Relaxed structures from a DFT study of Ru on Si's site in SiC (P63mc)

They can include metastable forms and reference structures, such as a clean host or a free molecule. Learned potentials proposed many of the starting structures, and made any amorphous part.

A periodic cell (C200RuSi199), relaxed in DD-r2SCAN (15.1% exact exchange):
400
Lattice="15.3472 0 0 -7.6736 13.291 0 0 0 20.0951" pbc="T T T"
Si 6.138 0 -0.002
Si 7.673 2.659 -0.002
Si 6.139 5.317 -0.001
Si 9.207 5.317 -0.001
Si -4.605 7.975 -0.001
Si 4.604 7.975 -0.001
Si 7.673 7.975 -0.001
Si -6.14 10.633 -0.001
Si -3.07 10.633 -0.002
Si 3.069 10.633 -0.002
Si 6.138 10.633 -0.001
C -0.001 -0.001 1.881
C 6.139 0 1.882
C 9.207 0 1.882
C 1.536 2.658 1.88
C 4.606 2.659 1.88
C 7.673 2.659 1.882
C 10.74 2.659 1.879
C 13.811 2.658 1.88
C -3.071 5.317 1.881
C 0 5.318 1.88
C 3.07 5.317 1.881
C 6.138 5.317 1.883
C 9.207 5.317 1.883
C -4.605 7.975 1.883
C -1.537 7.977 1.879
C 1.536 7.977 1.879
C 4.604 7.975 1.883
C 7.673 7.975 1.884
C -6.14 10.633 1.883
C -3.07 10.633 1.882
C 0 10.634 1.882
C 3.069 10.633 1.882
C 6.138 10.633 1.883
C -4.604 13.289 1.88
C 4.603 13.289 1.879
Si 0 1.77 2.506
Si 3.074 1.77 2.503
Si 6.139 1.772 2.51
Si 9.207 1.772 2.51
Si 12.273 1.77 2.503
Si -1.537 4.432 2.506
Si 1.536 4.432 2.506
Si 4.604 4.431 2.511
Si 7.673 4.431 2.512
Si 10.742 4.431 2.511
Si -3.07 7.089 2.511
Si 0 7.094 2.503
Si 3.069 7.089 2.511
Si 6.138 7.089 2.512
Si 9.207 7.089 2.512
Si -4.605 9.747 2.512
Si -1.535 9.748 2.51
Si 1.534 9.748 2.51
Si 4.604 9.747 2.512
Si 7.673 9.747 2.512
Si -6.139 12.405 2.511
Si -3.069 12.405 2.51
Si -0.001 12.406 2.51
Si 3.068 12.405 2.51
Si 6.138 12.405 2.511
C 0 1.771 4.396
C 3.08 1.766 4.388
C 6.14 1.772 4.4
C 9.206 1.772 4.399
C 12.266 1.766 4.388
C -1.537 4.431 4.396
C 1.536 4.431 4.396
C 4.603 4.43 4.402
C 7.673 4.43 4.402
C 10.743 4.43 4.402
C -3.07 7.089 4.402
C 0 7.102 4.388
C 3.069 7.089 4.402
C 6.138 7.089 4.402
C 9.208 7.089 4.402
C -4.605 9.748 4.402
C -1.535 9.75 4.4
C 1.535 9.749 4.4
C 4.603 9.747 4.402
C 7.673 9.747 4.403
C -6.139 12.406 4.402
C -3.068 12.404 4.4
C -0.001 12.406 4.401
C 3.067 12.404 4.4
C 6.138 12.406 4.402
Si -0.001 0.001 5.024
Si 6.139 0 5.022
Si 9.207 0 5.022
Si 1.544 2.653 4.997
Si 4.608 2.657 5.02
Si 7.673 2.658 5.022
Si 10.738 2.657 5.02
Si 13.802 2.653 4.997
Si -3.07 5.316 5.024
Si 0 5.328 4.997
Si 3.069 5.316 5.024
Si 6.138 5.317 5.024
Si 9.207 5.317 5.024
Si -4.605 7.975 5.024
Si -1.536 7.979 5.02
Si 1.535 7.979 5.02
Si 4.604 7.975 5.024
Si 7.673 7.975 5.023
Si -6.139 10.633 5.024
Si -3.07 10.634 5.022
Si -0.001 10.634 5.022
Si 3.068 10.634 5.022
Si 6.138 10.633 5.024
Si -4.602 13.289 5.02
Si 4.601 13.289 5.02
C 6.14 -0.001 6.906
C 9.206 -0.001 6.906
C 1.613 2.613 6.874
C 13.733 2.613 6.874
C 4.62 2.656 6.905
C 7.673 2.657 6.906
C 10.726 2.655 6.905
C 3.073 5.319 6.91
C 6.14 5.317 6.908
C 9.206 5.317 6.908
C 12.273 5.319 6.91
C 0 5.408 6.874
C -4.606 7.976 6.908
C -1.541 7.991 6.905
C 1.54 7.991 6.905
C 4.605 7.976 6.908
C 7.673 7.975 6.908
C -6.139 10.632 6.908
C -3.069 10.634 6.906
C 0 10.636 6.906
C 3.068 10.634 6.906
C 6.138 10.632 6.908
C -4.594 13.279 6.905
C 4.593 13.278 6.905
C 7.673 13.287 6.91
Si 1.544 0.863 7.542
Si 4.608 0.884 7.537
Si 7.673 0.886 7.535
Si 10.738 0.884 7.537
Si 13.802 0.863 7.542
Ru -0.001 3.545 7.53
Si 3.094 3.548 7.542
Si 6.145 3.545 7.537
Si 9.201 3.545 7.537
Si 12.252 3.548 7.542
Si -1.55 6.223 7.542
Si 1.55 6.223 7.542
Si 4.607 6.205 7.537
Si 7.673 6.204 7.537
Si 10.739 6.205 7.537
Si -3.074 8.867 7.537
Si 0 8.866 7.537
Si 3.073 8.867 7.537
Si 6.139 8.861 7.537
Si 9.207 8.861 7.537
Si -4.602 11.514 7.537
Si -1.535 11.52 7.535
Si 1.534 11.52 7.536
Si 4.601 11.513 7.537
Si 7.673 11.515 7.537
C 1.537 0.883 9.43
C 4.605 0.886 9.427
C 7.673 0.886 9.426
C 10.741 0.886 9.427
C 13.809 0.883 9.43
C 3.073 3.544 9.43
C 6.14 3.545 9.427
C 9.206 3.545 9.427
C 12.273 3.543 9.43
C -1.537 6.207 9.43
C 1.536 6.207 9.43
C 4.604 6.203 9.427
C 7.673 6.203 9.427
C 10.742 6.203 9.427
C -3.071 8.863 9.427
C 0 8.862 9.427
C 3.07 8.862 9.427
C 6.138 8.861 9.427
C 9.207 8.861 9.427
C -4.604 11.518 9.427
C -1.535 11.52 9.426
C 1.534 11.519 9.426
C 4.603 11.518 9.427
C 7.673 11.519 9.427
C 0 3.545 9.533
Si -0.001 0 10.05
Si 6.139 0 10.048
Si 9.207 0 10.048
Si 4.606 2.658 10.05
Si 7.673 2.658 10.048
Si 10.74 2.658 10.05
Si -3.07 5.317 10.05
Si 3.069 5.317 10.05
Si 6.138 5.317 10.048
Si 9.207 5.317 10.048
Si -4.605 7.975 10.048
Si -1.536 7.978 10.05
Si 1.535 7.978 10.05
Si 4.604 7.975 10.048
Si 7.673 7.975 10.048
Si -6.139 10.633 10.048
Si -3.07 10.634 10.048
Si 0 10.634 10.048
Si 3.069 10.633 10.048
Si 6.138 10.633 10.048
Si -4.603 13.29 10.05
Si 4.601 13.289 10.05
Si 1.543 2.653 10.063
Si 13.803 2.653 10.063
Si 0 5.327 10.063
C -0.001 0.001 11.933
C 3.071 0 11.934
C 6.139 0 11.932
C 9.207 0 11.932
C 12.275 -0.001 11.934
C 1.541 2.655 11.947
C 4.605 2.658 11.934
C 7.673 2.658 11.932
C 10.741 2.658 11.934
C 13.805 2.654 11.947
C -3.07 5.317 11.933
C 0 5.325 11.947
C 3.069 5.317 11.933
C 6.138 5.317 11.932
C 9.208 5.317 11.932
C -4.605 7.975 11.932
C -1.535 7.977 11.934
C 1.534 7.977 11.934
C 4.603 7.975 11.932
C 7.673 7.975 11.932
C -6.139 10.633 11.932
C -3.07 10.634 11.932
C 0 10.634 11.932
C 3.069 10.633 11.932
C 6.138 10.633 11.932
Si 0 1.772 12.564
Si 3.073 1.77 12.568
Si 6.139 1.772 12.561
Si 9.207 1.772 12.561
Si 12.273 1.77 12.568
Si -1.536 4.431 12.564
Si 1.535 4.431 12.564
Si 4.604 4.43 12.561
Si 7.673 4.43 12.56
Si 10.742 4.43 12.561
Si -3.07 7.089 12.561
Si 0 7.094 12.568
Si 3.069 7.089 12.561
Si 6.138 7.089 12.56
Si 9.208 7.089 12.56
Si -4.605 9.747 12.56
Si -1.535 9.748 12.561
Si 1.534 9.748 12.561
Si 4.603 9.747 12.56
Si 7.673 9.747 12.56
Si -6.139 12.406 12.561
Si -3.069 12.405 12.561
Si -0.001 12.405 12.56
Si 3.068 12.405 12.561
Si 6.138 12.405 12.561
C 0 1.772 14.454
C 3.072 1.771 14.455
C 6.139 1.772 14.451
C 9.207 1.772 14.451
C 12.275 1.771 14.455
C -1.536 4.431 14.454
C 1.535 4.431 14.454
C 4.604 4.43 14.451
C 7.673 4.43 14.45
C 10.742 4.43 14.451
C -3.07 7.089 14.451
C 0 7.092 14.455
C 3.069 7.089 14.451
C 6.138 7.089 14.45
C 9.208 7.089 14.45
C -4.605 9.747 14.45
C -1.535 9.748 14.451
C 1.534 9.748 14.451
C 4.603 9.747 14.45
C 7.673 9.747 14.45
C -6.139 12.406 14.451
C -3.069 12.405 14.451
C -0.001 12.405 14.45
C 3.068 12.405 14.451
C 6.138 12.405 14.451
Si -0.001 0 15.072
Si 3.07 0 15.073
Si 6.139 0 15.071
Si 9.207 0 15.071
Si 12.276 -0.001 15.073
Si -1.536 2.658 15.072
Si 1.535 2.658 15.072
Si 4.605 2.658 15.073
Si 7.673 2.658 15.071
Si 10.741 2.658 15.073
Si -3.07 5.317 15.072
Si 0 5.318 15.072
Si 3.069 5.317 15.072
Si 6.138 5.317 15.071
Si 9.208 5.317 15.071
Si -4.605 7.975 15.071
Si -1.536 7.976 15.073
Si 1.535 7.976 15.073
Si 4.604 7.975 15.071
Si 7.673 7.975 15.071
Si -6.139 10.633 15.071
Si -3.07 10.633 15.071
Si 0 10.634 15.071
Si 3.069 10.633 15.071
Si 6.138 10.633 15.071
C -0.001 0 16.955
C 3.069 0 16.956
C 6.138 0 16.955
C 9.208 0 16.955
C 12.277 0 16.956
C -1.536 2.658 16.956
C 1.535 2.658 16.956
C 4.604 2.659 16.956
C 7.673 2.659 16.955
C 10.742 2.659 16.956
C -3.071 5.317 16.955
C 0 5.317 16.956
C 3.069 5.317 16.955
C 6.138 5.317 16.955
C 9.207 5.317 16.955
C -4.605 7.975 16.955
C -1.536 7.976 16.956
C 1.535 7.976 16.956
C 4.604 7.975 16.955
C 7.673 7.975 16.955
C -6.14 10.633 16.955
C -3.07 10.633 16.955
C 0 10.634 16.955
C 3.069 10.633 16.955
C 6.138 10.633 16.955
Si 1.534 0.886 17.583
Si 4.604 0.886 17.583
Si 7.673 0.887 17.583
Si 10.742 0.886 17.583
Si 13.812 0.886 17.583
Si 0 3.545 17.583
Si 3.069 3.545 17.583
Si 6.139 3.545 17.583
Si 9.207 3.545 17.583
Si 12.277 3.545 17.583
Si -1.536 6.203 17.583
Si 1.535 6.203 17.583
Si 4.604 6.203 17.583
Si 7.673 6.203 17.583
Si 10.742 6.203 17.583
Si -3.071 8.861 17.583
Si 0 8.861 17.583
Si 3.07 8.861 17.583
Si 6.138 8.861 17.583
Si 9.207 8.861 17.583
Si -4.605 11.519 17.583
Si -1.535 11.519 17.583
Si 1.534 11.519 17.583
Si 4.604 11.519 17.583
Si 7.673 11.519 17.583
C 1.534 0.886 19.473
C 4.604 0.886 19.473
C 7.673 0.887 19.473
C 10.742 0.886 19.473
C 13.812 0.886 19.472
C 0 3.545 19.472
C 3.069 3.545 19.472
C 6.139 3.545 19.472
C 9.207 3.545 19.472
C 12.277 3.545 19.472
C -1.536 6.203 19.472
C 1.535 6.203 19.472
C 4.604 6.203 19.473
C 7.673 6.203 19.474
C 10.742 6.203 19.473
C -3.071 8.862 19.472
C 0 8.861 19.472
C 3.07 8.862 19.472
C 6.138 8.861 19.474
C 9.207 8.861 19.473
C -4.605 11.519 19.472
C -1.535 11.519 19.473
C 1.534 11.519 19.473
C 4.604 11.518 19.472
C 7.673 11.519 19.473
Si -0.001 0 20.093
Si 3.069 -0.001 20.092
Si 9.208 0 20.093
Si 12.277 -0.001 20.092
Si -1.536 2.658 20.092
Si 1.535 2.658 20.092
Si 4.605 2.659 20.092
Si 10.741 2.659 20.092
Si -3.071 5.317 20.092
Si 0 5.317 20.092
Si 3.07 5.317 20.093
Si -1.536 7.976 20.092
Si 1.535 7.976 20.092
Si 0 10.634 20.093

A periodic cell (C200RuSi199, charge -1, net moment 1 μB), relaxed in DD-r2SCAN (15.1% exact exchange):
400
Lattice="15.3472 0 0 -7.6736 13.291 0 0 0 20.0951" pbc="T T T"
Si -0.001 -0.001 -0.002
Si 6.138 0.001 -0.001
Si 9.208 0.001 -0.001
Si -1.535 2.659 -0.001
Si 1.534 2.659 -0.001
Si 7.673 2.659 0
Si -3.071 5.317 -0.002
Si -0.001 5.317 -0.001
Si 3.07 5.317 -0.002
Si 6.139 5.317 0
Si 9.207 5.317 0
Si -4.605 7.975 0
Si 4.604 7.975 0
Si 7.673 7.975 0.001
Si -6.14 10.633 0
Si -3.071 10.633 0
Si -0.001 10.633 -0.001
Si 3.07 10.633 -0.001
Si 6.139 10.633 0
C 6.138 0 1.881
C 9.208 0 1.881
C 1.536 2.658 1.877
C 4.607 2.66 1.877
C 7.673 2.659 1.882
C 10.739 2.66 1.877
C 13.81 2.658 1.877
C -0.001 5.319 1.877
C 3.071 5.318 1.878
C 6.139 5.317 1.883
C 9.207 5.317 1.883
C 12.275 5.318 1.878
C -4.605 7.975 1.883
C -1.538 7.977 1.877
C 1.537 7.977 1.877
C 4.604 7.975 1.883
C 7.673 7.975 1.884
C -6.14 10.633 1.883
C -3.07 10.633 1.882
C -0.001 10.633 1.881
C 3.069 10.633 1.882
C 6.138 10.633 1.883
C -4.604 13.288 1.877
C 4.603 13.288 1.877
C 7.673 13.289 1.878
Si -0.001 1.771 2.509
Si 3.073 1.77 2.505
Si 6.138 1.773 2.511
Si 9.208 1.773 2.511
Si 12.273 1.77 2.505
Si -1.537 4.432 2.509
Si 1.536 4.432 2.51
Si 4.602 4.43 2.512
Si 7.673 4.431 2.513
Si 10.744 4.43 2.512
Si -3.069 7.088 2.512
Si -0.001 7.094 2.505
Si 3.068 7.088 2.512
Si 6.138 7.089 2.514
Si 9.208 7.089 2.514
Si -4.605 9.747 2.513
Si -1.535 9.747 2.511
Si 1.534 9.747 2.511
Si 4.604 9.747 2.513
Si 7.673 9.747 2.514
Si -6.14 12.407 2.512
Si -3.07 12.405 2.511
Si -0.001 12.405 2.512
Si 3.069 12.405 2.511
Si 6.139 12.407 2.512
C -0.001 1.768 4.389
C 3.079 1.767 4.379
C 6.14 1.772 4.399
C 9.206 1.772 4.399
C 12.267 1.767 4.379
C -1.54 4.433 4.389
C 1.538 4.433 4.389
C 4.603 4.431 4.402
C 7.673 4.431 4.402
C 10.743 4.431 4.402
C -3.07 7.089 4.402
C -0.001 7.101 4.379
C 3.068 7.089 4.402
C 6.138 7.089 4.403
C 9.208 7.089 4.403
C -4.605 9.747 4.402
C -1.536 9.749 4.399
C 1.535 9.749 4.399
C 4.604 9.747 4.402
C 7.673 9.747 4.403
C -6.139 12.406 4.402
C -3.069 12.404 4.399
C -0.001 12.405 4.4
C 3.067 12.404 4.399
C 6.138 12.406 4.402
Si -0.001 0.007 5.025
Si 3.07 0.005 5.019
Si 6.138 0 5.022
Si 9.208 0 5.022
Si 12.276 0.005 5.019
Si -1.532 2.66 5.014
Si 1.531 2.66 5.015
Si 4.601 2.655 5.019
Si 7.673 2.657 5.023
Si 10.745 2.655 5.019
Si -3.064 5.313 5.025
Si -0.001 5.313 5.015
Si 3.063 5.313 5.025
Si 6.137 5.315 5.024
Si 9.209 5.315 5.024
Si -4.603 7.974 5.024
Si -1.531 7.974 5.019
Si 1.53 7.974 5.019
Si 4.601 7.974 5.024
Si 7.673 7.975 5.024
Si -6.139 10.635 5.024
Si -3.069 10.634 5.023
Si -0.001 10.633 5.022
Si 3.068 10.634 5.023
Si 6.138 10.635 5.024
C -0.001 0 6.91
C 6.14 -0.001 6.906
C 9.206 -0.001 6.906
C 1.624 2.607 6.853
C 13.722 2.607 6.852
C 4.621 2.656 6.904
C 7.673 2.658 6.906
C 10.725 2.656 6.904
C -3.071 5.317 6.91
C 3.069 5.317 6.91
C 6.139 5.318 6.908
C 9.207 5.318 6.908
C -0.001 5.42 6.852
C -4.606 7.975 6.908
C -1.542 7.992 6.904
C 1.54 7.992 6.904
C 4.605 7.975 6.908
C 7.673 7.975 6.908
C -6.14 10.632 6.908
C -3.069 10.634 6.906
C -0.001 10.635 6.906
C 3.068 10.634 6.906
C 6.139 10.632 6.908
C -4.593 13.278 6.904
C 4.592 13.278 6.904
Si 1.546 0.88 7.537
Si 4.605 0.886 7.534
Si 7.673 0.886 7.534
Si 10.741 0.886 7.534
Si 13.8 0.88 7.537
Ru -0.001 3.545 7.547
Si 3.08 3.538 7.537
Si 6.142 3.544 7.535
Si 9.204 3.544 7.535
Si 12.265 3.538 7.537
Si -1.535 6.216 7.537
Si 1.534 6.216 7.537
Si 4.601 6.201 7.536
Si 7.673 6.203 7.536
Si 10.745 6.201 7.536
Si -3.071 8.865 7.535
Si -0.001 8.863 7.534
Si 3.07 8.865 7.535
Si 6.138 8.861 7.536
Si 9.208 8.861 7.536
Si -4.602 11.516 7.535
Si -1.535 11.52 7.534
Si 1.534 11.52 7.534
Si 4.601 11.516 7.535
Si 7.673 11.522 7.536
C 1.536 0.888 9.431
C 4.604 0.886 9.426
C 7.673 0.886 9.426
C 10.742 0.886 9.426
C 13.81 0.888 9.43
C 3.068 3.543 9.431
C 6.139 3.544 9.427
C 9.207 3.544 9.427
C 12.278 3.543 9.43
C -1.533 6.203 9.431
C 1.532 6.204 9.431
C 4.603 6.202 9.428
C 7.673 6.203 9.427
C 10.743 6.202 9.428
C -3.07 8.862 9.427
C -0.001 8.862 9.426
C 3.069 8.862 9.427
C 6.138 8.861 9.427
C 9.208 8.861 9.427
C -4.604 11.519 9.427
C -1.535 11.519 9.426
C 1.534 11.519 9.426
C 4.603 11.519 9.427
C 7.673 11.52 9.428
C 0 3.545 9.618
Si -0.001 0.007 10.046
Si 3.066 0.003 10.047
Si 6.138 0.001 10.045
Si 9.209 0.001 10.045
Si 12.28 0.003 10.047
Si 4.6 2.659 10.047
Si 7.673 2.659 10.046
Si 10.746 2.659 10.047
Si -3.064 5.313 10.046
Si 3.063 5.313 10.046
Si 6.137 5.316 10.046
Si 9.209 5.316 10.046
Si -4.604 7.974 10.046
Si -1.534 7.971 10.047
Si 1.533 7.971 10.047
Si 4.602 7.974 10.046
Si 7.673 7.975 10.046
Si -6.14 10.635 10.046
Si -3.07 10.633 10.046
Si -0.001 10.632 10.045
Si 3.069 10.633 10.046
Si 6.139 10.635 10.046
Si -1.527 2.663 10.073
Si 1.526 2.663 10.073
Si 0 5.307 10.073
C -0.001 0.001 11.935
C 3.071 -0.001 11.935
C 6.139 0 11.932
C 9.207 0 11.932
C 12.275 -0.001 11.935
C 4.606 2.657 11.935
C 7.673 2.658 11.932
C 10.74 2.657 11.935
C -3.069 5.316 11.935
C 3.068 5.317 11.935
C 6.138 5.317 11.932
C 9.208 5.317 11.932
C -4.604 7.975 11.932
C -1.535 7.978 11.935
C 1.534 7.978 11.935
C 4.603 7.975 11.932
C 7.673 7.975 11.932
C -6.139 10.634 11.932
C -3.07 10.633 11.932
C -0.001 10.634 11.932
C 3.069 10.633 11.932
C 6.138 10.634 11.932
C 1.551 2.649 11.964
C 13.796 2.649 11.964
C -0.001 5.336 11.964
Si 0 1.775 12.567
Si 3.074 1.77 12.573
Si 6.139 1.773 12.559
Si 9.207 1.773 12.559
Si 12.272 1.77 12.573
Si -1.533 4.43 12.567
Si 1.532 4.43 12.567
Si 4.602 4.43 12.56
Si 7.673 4.431 12.558
Si 10.744 4.43 12.56
Si -3.068 7.088 12.56
Si -0.001 7.095 12.573
Si 3.067 7.088 12.56
Si 6.138 7.089 12.558
Si 9.208 7.089 12.558
Si -4.605 9.747 12.558
Si -1.536 9.747 12.559
Si 1.535 9.747 12.559
Si 4.603 9.747 12.558
Si 7.673 9.748 12.558
Si -6.139 12.407 12.56
Si -3.07 12.405 12.559
Si -0.001 12.405 12.558
Si 3.069 12.405 12.559
Si 6.138 12.407 12.56
C 7.673 4.431 14.45
C 6.138 7.089 14.45
C 9.208 7.089 14.45
C -4.605 9.747 14.45
C 4.603 9.747 14.45
C 7.673 9.747 14.45
C -0.001 12.405 14.45
C -0.001 1.771 14.459
C 3.075 1.769 14.462
C 6.14 1.772 14.451
C 9.207 1.772 14.451
C 12.271 1.769 14.462
C -1.536 4.431 14.459
C 1.535 4.431 14.459
C 4.604 4.43 14.452
C 10.742 4.43 14.452
C -3.07 7.09 14.452
C -0.001 7.096 14.462
C 3.068 7.09 14.452
C -1.535 9.748 14.451
C 1.534 9.748 14.451
C -6.139 12.405 14.452
C -3.069 12.405 14.451
C 3.068 12.405 14.451
C 6.138 12.405 14.452
Si -0.001 0.001 15.072
Si 3.071 -0.001 15.074
Si 6.139 0 15.07
Si 9.207 0 15.07
Si 12.276 -0.001 15.074
Si 1.536 2.658 15.073
Si 4.606 2.658 15.074
Si 7.673 2.658 15.07
Si 10.74 2.658 15.074
Si 13.81 2.658 15.073
Si -3.07 5.317 15.072
Si -0.001 5.319 15.073
Si 3.069 5.317 15.072
Si 6.138 5.317 15.07
Si 9.208 5.317 15.07
Si -4.604 7.975 15.07
Si -1.536 7.977 15.074
Si 1.535 7.977 15.074
Si 4.603 7.975 15.07
Si 7.673 7.975 15.07
Si -6.139 10.634 15.07
Si -3.07 10.633 15.07
Si -0.001 10.634 15.07
Si 3.069 10.633 15.07
Si 6.138 10.634 15.07
C -0.001 -0.001 16.956
C 6.139 0 16.955
C 9.208 0 16.955
C -1.536 2.658 16.957
C 1.535 2.658 16.957
C 4.605 2.659 16.957
C 7.673 2.659 16.955
C 10.741 2.659 16.957
C -3.071 5.318 16.956
C -0.001 5.318 16.957
C 3.07 5.318 16.956
C 6.139 5.317 16.954
C 9.207 5.317 16.954
C -4.605 7.975 16.954
C -1.537 7.976 16.957
C 1.536 7.976 16.957
C 4.604 7.975 16.954
C 7.673 7.975 16.955
C -6.14 10.632 16.954
C -3.07 10.633 16.955
C -0.001 10.634 16.955
C 3.069 10.633 16.955
C 6.138 10.632 16.954
C -4.604 13.29 16.957
C 4.603 13.29 16.957
Si 1.534 0.886 17.584
Si 4.604 0.886 17.584
Si 7.673 0.887 17.583
Si 10.742 0.886 17.584
Si 13.812 0.886 17.584
Si -0.001 3.545 17.584
Si 3.069 3.545 17.584
Si 6.139 3.546 17.584
Si 9.207 3.546 17.584
Si 12.277 3.545 17.584
Si -1.536 6.203 17.584
Si 1.535 6.203 17.584
Si 4.604 6.203 17.584
Si 7.673 6.203 17.583
Si 10.742 6.203 17.584
Si -3.071 8.861 17.584
Si -0.001 8.861 17.584
Si 3.07 8.861 17.584
Si 6.139 8.861 17.583
Si 9.208 8.861 17.583
Si -4.605 11.518 17.584
Si -1.536 11.519 17.583
Si 1.534 11.519 17.583
Si 4.604 11.518 17.584
Si 7.673 11.519 17.584
C 1.534 0.886 19.472
C 4.604 0.886 19.472
C 7.673 0.887 19.473
C 10.742 0.886 19.472
C 13.812 0.886 19.472
C -0.001 3.545 19.471
C 3.07 3.545 19.472
C 6.14 3.546 19.472
C 9.206 3.546 19.472
C 12.276 3.545 19.472
C -1.536 6.203 19.472
C 1.535 6.203 19.472
C 4.605 6.204 19.473
C 7.673 6.203 19.473
C 10.741 6.204 19.472
C -3.072 8.862 19.472
C -0.001 8.861 19.472
C 3.071 8.862 19.472
C 6.139 8.861 19.473
C 9.207 8.861 19.473
C -4.605 11.518 19.472
C -1.536 11.519 19.473
C 1.534 11.519 19.473
C 4.604 11.517 19.472
C 7.673 11.518 19.472
Si 3.068 -0.001 20.093
Si 12.278 -0.001 20.093
Si 4.605 2.66 20.093
Si 10.741 2.66 20.093
Si -1.537 7.975 20.093
Si 1.536 7.975 20.093
